Relaxed structures from a DFT study of interstitial Mg at the 90° Shockley partial in Si (Fd-3m)

They can include metastable forms and reference structures, such as a clean host or a free molecule. Learned potentials proposed many of the starting structures, and made any amorphous part.

The defect in the dipole's cell (MgSi576, charge +1, net moment 1 μB), relaxed in r2SCAN:
577
Lattice="18.8602 -18.9094 0.0129 21.0645 18.9094 -0.0214 0 0 15.3992" pbc="T T T"
Si 19.654 -16.149 0.026
Si 21.839 -15.346 0.024
Si 15.077 -12.992 0.018
Si 21.743 -12.99 0.016
Si 17.298 -12.199 0.019
Si 23.927 -12.161 0.014
Si 10.548 -9.861 0.016
Si 17.263 -9.835 0.014
Si 23.899 -9.82 0.009
Si 19.488 -9.052 0.012
Si 19.516 -6.692 0.012
Si 26.123 -6.701 0.001
Si 8.259 -5.883 0.01
Si 15.069 -5.896 0.006
Si 21.743 -5.903 0.009
Si 28.336 -5.937 0.023
Si 28.375 -3.592 0.032
Si 15.165 -3.53 0.004
Si 21.844 -3.545 0.009
Si 3.685 -2.759 0.023
Si 17.438 -2.756 0.005
Si 24.078 -2.756 0.002
Si 17.733 -0.406 0.013
Si 1.104 0.399 0.046
Si 19.969 0.399 -0.005
Si 20.255 2.749 0.005
Si 34.026 2.714 0.016
Si 7.343 2.79 0.003
Si 13.744 2.895 0.016
Si 29.318 3.434 0.049
Si 22.504 3.544 0.004
Si 15.952 3.607 0.006
Si 36.237 3.555 0.009
Si 29.362 5.833 0.017
Si 16.014 5.942 0.009
Si 22.614 5.903 0.003
Si 31.608 6.648 0.001
Si 18.224 6.712 0.003
Si 24.859 6.678 0.005
Si 24.892 9.045 0.003
Si 11.643 9.061 -0.009
Si 18.247 9.059 0.006
Si 13.847 9.826 0.024
Si 20.456 9.846 0.001
Si 27.127 9.827 0.013
Si 20.426 12.2 0.002
Si 27.103 12.203 0.001
Si 16.019 12.94 -0.011
Si 22.633 12.992 -0.002
Si 22.543 15.351 -0.002
Si 18.107 16.13 -0.007
Si 3.363 -0.399 0.09
Si 7.632 0.427 0.073
Si 13.825 12.16 0.057
Si 30.592 -2.871 0.157
Si 13.348 0.613 0.263
Si 31.141 -0.643 0.701
Si 11.135 0.617 1.255
Si 33.352 -0.609 1.671
Si 11.719 -3.424 1.806
Si 10.58 2.868 1.76
Si 16.331 -16.146 1.946
Si 18.532 -15.343 1.947
Si 18.427 -12.987 1.941
Si 25.027 -12.96 1.924
Si 13.899 -12.252 1.939
Si 20.634 -12.197 1.938
Si 13.893 -9.86 1.93
Si 20.598 -9.842 1.934
Si 27.186 -9.821 1.907
Si 16.133 -9.062 1.94
Si 29.404 -9.098 1.926
Si 9.43 -9.039 1.943
Si 22.806 -9.043 1.935
Si 29.398 -6.778 1.933
Si 16.165 -6.685 1.942
Si 22.831 -6.693 1.932
Si 9.435 -6.635 1.93
Si 18.411 -5.907 1.938
Si 25.046 -5.912 1.926
Si 11.686 -5.823 1.869
Si 25.133 -3.561 1.927
Si 18.513 -3.544 1.94
Si 33.749 -2.901 1.932
Si 20.763 -2.752 1.93
Si 14.055 -2.7 1.908
Si 21.036 -0.4 1.914
Si 27.601 -0.434 1.884
Si 23.306 0.391 1.866
Si 37.711 0.403 1.922
Si 23.613 2.739 1.917
Si 4.083 2.76 1.938
Si 16.964 2.757 1.936
Si 32.733 3.39 1.928
Si 19.189 3.549 1.932
Si 25.906 3.492 1.915
Si 6.232 3.608 1.908
Si 12.713 3.731 1.921
Si 32.722 5.805 1.92
Si 19.294 5.904 1.929
Si 25.985 5.868 1.919
Si 12.735 6.038 1.931
Si 14.949 6.741 1.934
Si 21.519 6.697 1.928
Si 8.344 6.767 1.863
Si 28.267 9.029 1.936
Si 14.953 9.069 1.945
Si 21.555 9.056 1.929
Si 17.151 9.85 1.93
Si 23.78 9.845 1.926
Si 17.116 12.193 1.93
Si 23.757 12.209 1.926
Si 19.309 12.987 1.925
Si 25.98 13.007 1.927
Si 19.213 15.338 1.919
Si 21.399 16.142 1.918
Si 21.085 18.5 1.93
Si 31.591 -6.017 2.022
Si 4.837 -3.536 1.952
Si 27.349 -2.79 1.958
Si 7.059 -2.706 1.958
Si 14.527 -0.372 2.009
Si 4.489 0.414 2.008
Si 16.743 0.403 1.96
Si 30.384 2.644 2.023
Si 28.247 6.629 1.957
Si 31.575 -3.693 2.093
Si 6.799 -0.34 2.111
Si 29.795 0.342 2.323
Si 11.234 -0.341 3.462
Si 34.257 0.341 3.689
Si 9.472 3.683 3.696
Si 26.088 -9.072 3.839
Si 12.776 -9.03 3.847
Si 26.089 -6.745 3.85
Si 12.791 -6.631 3.825
Si 24.068 -2.761 3.847
Si 10.659 -2.648 3.754
Si 24.285 -0.407 3.822
Si 36.569 -0.418 3.793
Si 26.503 0.369 3.774
Si 33.99 2.707 3.825
Si 13.685 2.784 3.828
Si 22.516 3.541 3.842
Si 36.214 3.535 3.837
Si 22.626 5.904 3.846
Si 9.452 6.007 3.765
Si 24.872 6.684 3.842
Si 24.91 9.059 3.845
Si 27.147 12.252 3.846
Si 22.62 12.984 3.848
Si 22.52 15.341 3.844
Si 18.109 16.145 3.843
Si 19.652 -16.147 3.872
Si 21.837 -15.342 3.872
Si 15.067 -13.009 3.859
Si 21.737 -12.992 3.863
Si 17.291 -12.212 3.862
Si 23.928 -12.195 3.858
Si 10.547 -9.868 3.862
Si 23.889 -9.853 3.856
Si 17.263 -9.848 3.86
Si 19.488 -9.061 3.858
Si 19.518 -6.701 3.857
Si 28.304 -6.044 3.853
Si 15.052 -5.869 3.864
Si 21.742 -5.906 3.855
Si 8.322 -5.803 3.864
Si 28.325 -3.738 3.862
Si 21.842 -3.552 3.851
Si 34.818 -3.611 3.886
Si 15.124 -3.492 3.869
Si 8.312 -3.389 3.855
Si 3.656 -2.768 3.866
Si 17.416 -2.742 3.866
Si 3.336 -0.407 3.873
Si 17.716 -0.393 3.921
Si 1.103 0.403 3.851
Si 13.43 0.426 3.901
Si 19.985 0.397 3.871
Si 20.266 2.749 3.853
Si 26.979 2.696 3.872
Si 7.3 2.892 3.858
Si 15.9 3.556 3.857
Si 29.355 5.823 3.911
Si 15.992 5.908 3.859
Si 31.606 6.638 3.852
Si 18.206 6.692 3.853
Si 11.643 6.773 3.852
Si 18.235 9.043 3.853
Si 11.638 9.092 3.859
Si 13.855 9.816 3.879
Si 20.444 9.839 3.853
Si 27.149 9.86 3.852
Si 13.84 12.138 3.912
Si 20.413 12.194 3.851
Si 16.018 12.957 3.865
Si 30.458 -2.872 4.023
Si 29.316 3.424 3.967
Si 7.71 0.603 4.125
Si 29.896 -0.623 4.525
Si 9.911 0.608 5.126
Si 27.683 -0.622 5.518
Si 10.448 2.852 5.629
Si 11.709 -3.434 5.739
Si 33.407 -0.43 5.722
Si 37.695 0.395 5.715
Si 8.358 6.747 5.714
Si 21.103 18.508 5.749
Si 16.304 -16.154 5.787
Si 18.513 -15.356 5.794
Si 18.416 -12.997 5.79
Si 25.025 -12.945 5.796
Si 13.942 -12.204 5.783
Si 20.624 -12.208 5.789
Si 20.587 -9.853 5.786
Si 13.915 -9.828 5.77
Si 27.193 -9.83 5.759
Si 22.794 -9.062 5.78
Si 29.399 -9.068 5.794
Si 9.428 -9.045 5.787
Si 16.151 -9.047 5.782
Si 16.178 -6.68 5.778
Si 22.812 -6.716 5.781
Si 29.394 -6.746 5.801
Si 9.434 -6.644 5.785
Si 31.597 -6.002 5.844
Si 18.422 -5.906 5.78
Si 25.022 -5.947 5.774
Si 11.681 -5.831 5.763
Si 4.821 -3.553 5.781
Si 25.079 -3.613 5.776
Si 18.526 -3.547 5.778
Si 27.288 -2.902 5.764
Si 20.775 -2.753 5.777
Si 33.699 -2.792 5.788
Si 7.029 -2.709 5.771
Si 14.016 -2.694 5.818
Si 21.052 -0.403 5.787
Si 4.324 0.407 5.822
Si 16.584 0.409 5.845
Si 23.288 0.403 5.766
Si 4.085 2.772 5.783
Si 16.952 2.751 5.784
Si 23.59 2.752 5.776
Si 19.186 3.541 5.775
Si 25.862 3.527 5.772
Si 32.856 3.516 5.778
Si 6.24 3.63 5.801
Si 12.66 3.585 5.755
Si 12.704 5.93 5.763
Si 19.293 5.9 5.776
Si 25.969 5.893 5.777
Si 32.785 5.888 5.771
Si 14.915 6.697 5.785
Si 21.521 6.688 5.772
Si 28.224 6.668 5.802
Si 14.936 9.037 5.801
Si 21.555 9.048 5.773
Si 28.257 9.052 5.784
Si 17.142 9.822 5.78
Si 23.78 9.833 5.772
Si 17.118 12.165 5.779
Si 23.752 12.198 5.768
Si 19.305 12.988 5.774
Si 25.973 12.992 5.77
Si 19.215 15.345 5.77
Si 21.404 16.146 5.77
Si 31.574 -3.679 5.895
Si 6.531 -0.375 5.883
Si 14.263 -0.333 5.947
Si 30.635 2.682 5.869
Si 31.22 0.375 6.159
Si 9.816 -0.373 7.31
Si 26.746 0.33 7.52
Si 10.408 -2.681 7.597
Si 24.43 -0.414 7.634
Si 34.509 0.383 7.611
Si 9.467 3.676 7.588
Si 9.443 5.998 7.641
Si 19.651 -16.15 7.716
Si 21.837 -15.347 7.719
Si 15.076 -12.991 7.714
Si 21.741 -12.991 7.713
Si 17.298 -12.199 7.716
Si 23.925 -12.163 7.712
Si 10.548 -9.858 7.715
Si 17.263 -9.835 7.712
Si 23.897 -9.822 7.708
Si 12.786 -9.05 7.698
Si 19.488 -9.052 7.711
Si 26.105 -9.042 7.685
Si 12.814 -6.665 7.675
Si 19.515 -6.692 7.711
Si 26.121 -6.704 7.699
Si 8.259 -5.883 7.709
Si 15.069 -5.895 7.705
Si 21.742 -5.905 7.707
Si 28.334 -5.94 7.721
Si 28.372 -3.597 7.724
Si 34.8 -3.619 7.695
Si 8.186 -3.51 7.699
Si 15.165 -3.529 7.704
Si 21.842 -3.546 7.706
Si 3.684 -2.759 7.72
Si 17.438 -2.755 7.704
Si 24.075 -2.758 7.696
Si 17.733 -0.406 7.712
Si 36.719 -0.413 7.673
Si 1.096 0.398 7.728
Si 19.97 0.399 7.693
Si 20.255 2.748 7.704
Si 27.004 2.688 7.658
Si 34.023 2.716 7.701
Si 7.343 2.79 7.702
Si 13.744 2.895 7.717
Si 29.305 3.446 7.699
Si 22.505 3.544 7.703
Si 15.953 3.607 7.707
Si 36.235 3.555 7.705
Si 29.359 5.842 7.714
Si 16.015 5.942 7.709
Si 22.615 5.902 7.702
Si 11.647 6.74 7.683
Si 18.225 6.712 7.702
Si 24.859 6.678 7.704
Si 31.607 6.652 7.691
Si 24.892 9.045 7.702
Si 11.643 9.062 7.691
Si 18.247 9.058 7.705
Si 13.848 9.827 7.725
Si 20.456 9.847 7.698
Si 27.127 9.827 7.713
Si 20.425 12.201 7.695
Si 27.104 12.203 7.701
Si 16.015 12.951 7.696
Si 22.633 12.993 7.695
Si 22.542 15.351 7.693
Si 18.103 16.133 7.694
Si 3.358 -0.399 7.78
Si 7.632 0.427 7.772
Si 13.824 12.16 7.758
Si 30.585 -2.86 7.852
Si 13.348 0.614 7.963
Si 31.106 -0.61 8.338
Si 11.135 0.617 8.955
Si 33.327 -0.575 9.384
Si 11.719 -3.424 9.506
Si 10.579 2.868 9.46
Si 16.345 -16.147 9.633
Si 18.541 -15.342 9.643
Si 18.428 -12.987 9.638
Si 25.026 -12.96 9.623
Si 13.908 -12.246 9.638
Si 20.634 -12.198 9.637
Si 13.897 -9.855 9.631
Si 20.596 -9.844 9.633
Si 27.186 -9.82 9.607
Si 16.136 -9.058 9.639
Si 29.404 -9.097 9.626
Si 9.43 -9.039 9.642
Si 22.803 -9.048 9.634
Si 29.397 -6.777 9.632
Si 16.166 -6.683 9.641
Si 22.824 -6.7 9.631
Si 9.435 -6.635 9.63
Si 18.412 -5.906 9.637
Si 25.038 -5.923 9.624
Si 11.687 -5.823 9.569
Si 25.114 -3.575 9.624
Si 4.836 -3.536 9.649
Si 18.513 -3.543 9.64
Si 33.735 -2.876 9.642
Si 20.763 -2.753 9.629
Si 14.055 -2.7 9.608
Si 27.518 -0.47 9.573
Si 21.035 -0.401 9.611
Si 23.305 0.39 9.561
Si 37.738 0.405 9.606
Si 23.613 2.738 9.615
Si 4.08 2.76 9.634
Si 16.965 2.757 9.636
Si 32.74 3.416 9.606
Si 19.19 3.548 9.632
Si 25.906 3.492 9.609
Si 6.231 3.608 9.605
Si 12.712 3.731 9.621
Si 32.727 5.832 9.617
Si 19.295 5.903 9.628
Si 25.985 5.868 9.619
Si 12.735 6.038 9.631
Si 14.949 6.74 9.634
Si 21.52 6.697 9.627
Si 8.344 6.767 9.562
Si 28.267 9.029 9.637
Si 14.953 9.068 9.645
Si 21.555 9.057 9.626
Si 17.152 9.849 9.629
Si 23.78 9.845 9.625
Si 17.118 12.192 9.627
Si 23.757 12.21 9.624
Si 19.313 12.981 9.621
Si 25.98 13.007 9.626
Si 19.222 15.33 9.609
Si 21.405 16.14 9.616
Si 21.103 18.499 9.623
Si 31.59 -6.011 9.721
Si 27.33 -2.821 9.651
Si 7.059 -2.706 9.657
Si 14.528 -0.372 9.709
Si 4.485 0.414 9.702
Si 16.744 0.402 9.66
Si 30.342 2.675 9.695
Si 28.247 6.628 9.656
Si 31.567 -3.685 9.785
Si 6.797 -0.34 9.808
Si 29.701 0.326 9.951
Si 11.234 -0.341 11.162
Si 34.406 0.335 11.393
Mg 31.862 1.1 11.372
Si 9.47 3.684 11.395
Si 26.088 -9.074 11.539
Si 12.777 -9.029 11.547
Si 26.085 -6.747 11.55
Si 12.792 -6.63 11.525
Si 24.063 -2.765 11.547
Si 10.659 -2.648 11.454
Si 24.268 -0.41 11.525
Si 36.691 -0.446 11.512
Si 1.113 0.405 11.55
Si 26.48 0.371 11.478
Si 34.038 2.748 11.52
Si 13.685 2.783 11.527
Si 22.518 3.54 11.542
Si 36.275 3.548 11.538
Si 22.626 5.904 11.546
Si 9.451 6.008 11.464
Si 24.873 6.683 11.541
Si 24.909 9.059 11.544
Si 20.416 12.192 11.549
Si 27.147 12.252 11.546
Si 22.623 12.983 11.547
Si 22.524 15.339 11.543
Si 18.133 16.115 11.544
Si 19.656 -16.146 11.571
Si 21.84 -15.342 11.572
Si 15.075 -12.997 11.56
Si 21.737 -12.992 11.563
Si 17.3 -12.209 11.562
Si 23.929 -12.196 11.558
Si 10.547 -9.864 11.562
Si 23.888 -9.854 11.556
Si 17.265 -9.845 11.559
Si 19.489 -9.06 11.558
Si 19.517 -6.701 11.557
Si 28.301 -6.049 11.554
Si 15.053 -5.869 11.564
Si 21.741 -5.908 11.555
Si 8.322 -5.803 11.564
Si 28.313 -3.743 11.564
Si 21.838 -3.553 11.551
Si 34.825 -3.606 11.577
Si 15.125 -3.492 11.569
Si 8.311 -3.388 11.555
Si 3.659 -2.768 11.566
Si 17.417 -2.742 11.566
Si 3.343 -0.407 11.572
Si 17.718 -0.393 11.621
Si 13.43 0.426 11.601
Si 19.988 0.397 11.571
Si 20.268 2.748 11.553
Si 26.971 2.697 11.571
Si 7.298 2.893 11.557
Si 15.901 3.555 11.556
Si 29.357 5.825 11.612
Si 15.992 5.907 11.558
Si 31.608 6.642 11.554
Si 18.207 6.69 11.552
Si 11.643 6.774 11.552
Si 18.237 9.04 11.55
Si 11.638 9.094 11.558
Si 13.856 9.818 11.577
Si 20.445 9.837 11.551
Si 27.149 9.859 11.553
Si 13.842 12.142 11.609
Si 16.022 12.958 11.561
Si 30.448 -2.883 11.716
Si 29.304 3.424 11.673
Si 7.706 0.603 11.824
Si 29.838 -0.649 12.234
Si 9.909 0.608 12.825
Si 27.636 -0.621 13.235
Si 10.447 2.852 13.328
Si 11.709 -3.434 13.439
Si 33.437 -0.435 13.413
Si 37.746 0.402 13.441
Si 8.358 6.747 13.414
Si 16.325 -16.154 13.502
Si 18.528 -15.352 13.498
Si 18.42 -12.995 13.493
Si 25.025 -12.945 13.497
Si 13.947 -12.203 13.486
Si 20.628 -12.207 13.49
Si 20.587 -9.852 13.487
Si 13.916 -9.827 13.47
Si 27.194 -9.829 13.46
Si 22.795 -9.062 13.48
Si 29.399 -9.067 13.494
Si 9.428 -9.045 13.489
Si 16.152 -9.047 13.482
Si 16.179 -6.68 13.478
Si 22.811 -6.717 13.482
Si 29.394 -6.745 13.502
Si 9.433 -6.644 13.486
Si 31.599 -6.001 13.541
Si 18.422 -5.906 13.481
Si 25.021 -5.95 13.476
Si 11.68 -5.831 13.463
Si 4.821 -3.553 13.482
Si 25.073 -3.616 13.478
Si 18.526 -3.548 13.479
Si 27.284 -2.909 13.47
Si 20.775 -2.753 13.479
Si 33.706 -2.802 13.479
Si 7.029 -2.709 13.471
Si 14.016 -2.695 13.518
Si 21.051 -0.403 13.49
Si 4.323 0.407 13.525
Si 16.585 0.408 13.544
Si 23.287 0.403 13.473
Si 4.084 2.772 13.485
Si 16.952 2.751 13.483
Si 23.591 2.751 13.478
Si 19.186 3.541 13.475
Si 25.864 3.528 13.477
Si 32.874 3.524 13.486
Si 6.24 3.63 13.502
Si 12.659 3.585 13.454
Si 12.703 5.93 13.462
Si 19.293 5.9 13.476
Si 25.969 5.893 13.476
Si 32.787 5.897 13.475
Si 14.915 6.697 13.484
Si 21.521 6.688 13.472
Si 28.225 6.664 13.506
Si 14.936 9.037 13.498
Si 21.555 9.048 13.473
Si 28.258 9.05 13.485
Si 17.144 9.818 13.476
Si 23.78 9.833 13.472
Si 17.122 12.16 13.473
Si 23.752 12.197 13.469
Si 19.311 12.978 13.476
Si 25.973 12.992 13.47
Si 19.229 15.332 13.478
Si 21.413 16.143 13.472
Si 21.138 18.508 13.46
Si 31.575 -3.676 13.591
Si 6.531 -0.374 13.584
Si 14.263 -0.333 13.646
Si 30.644 2.68 13.587
Si 31.198 0.339 13.906
Si 9.815 -0.373 15.009
Si 10.408 -2.681 15.296
Si 24.433 -0.413 15.341
Si 26.75 0.335 15.251
Si 34.521 0.382 15.308
Si 9.467 3.676 15.288
Si 9.443 5.998 15.341
Si 12.785 -9.051 15.397
Si 26.106 -9.041 15.385
Si 12.813 -6.666 15.375
Si 34.809 -3.633 15.387
Si 8.185 -3.51 15.399
Si 36.73 -0.415 15.369
Si 27.011 2.693 15.363
Si 11.647 6.739 15.382
